Tetragonal Cs2CuH4 from first principles

This crystal was built from Cs2NiH4 (I4/mmm; itself a constructed crystal) by replacing Ni by Cu.

VASP relaxed the cell in PBEsol, with PBE PAW potentials (H, Cu, Cs_sv), a 520 eV cutoff, Gaussian smearing of 0.1 eV. That geometry also served for r2SCAN (GPAW) and the hybrid HSE06 (VASP). A copy was also relaxed with the machine-learned potential SevenNet-0.

Computing times, on virtual CPUs of a shared Intel Xeon server
Method | k-points | One run
PBEsol (VASP) | 9×9×9 | not given
r2SCAN (GPAW) | 9×9×9 | 4.2 min on 8 CPUs
HSE06 (VASP) | 8×8×8 | not given
SevenNet-0 | n/a | under 1 s on 1 CPU
One run is the wall time to compute the 7-atom cell from scratch, at fixed geometry with those k-points, plus any analysis of its bands, orbitals and charges, which differs between methods. HSE06 (VASP) takes its exact exchange from every second k-point along each axis.

The density of states is a broadened average over interpolated bands, and can be 20% or more from the value at the Fermi level itself. The spins were started parallel, and another order may lie lower.

Tetragonal, I4/mmm (No. 139), with a = 6.266 Å, c = 8.088 Å
H 8h (0.180, 0.180, 0)
Cu 2a (0, 0, 0)
Cs 4d (0, 1/2, 1/4)

Formation energy (eV/atom): PBEsol gives −0.040, SevenNet-0 gives −0.055
Spin moment per atom (μB): PBEsol gives 0.08, r2SCAN gives 0.14, HSE06 gives 0.14
Volume per atom (Å³): PBEsol gives 22.68, SevenNet-0 gives 25.13
Density of states at E_F (states/eV per atom): PBEsol gives 0.46, r2SCAN gives 0.14

It has no band gap in PBEsol, and the states at the Fermi level are mainly Cu d and H s. OFR2 in the program VASP has no result, as it failed a test of convergence.

At 0 K, SevenNet-0 finds it unstable, with imaginary vibration at the zone centre (down to 64i cm⁻¹).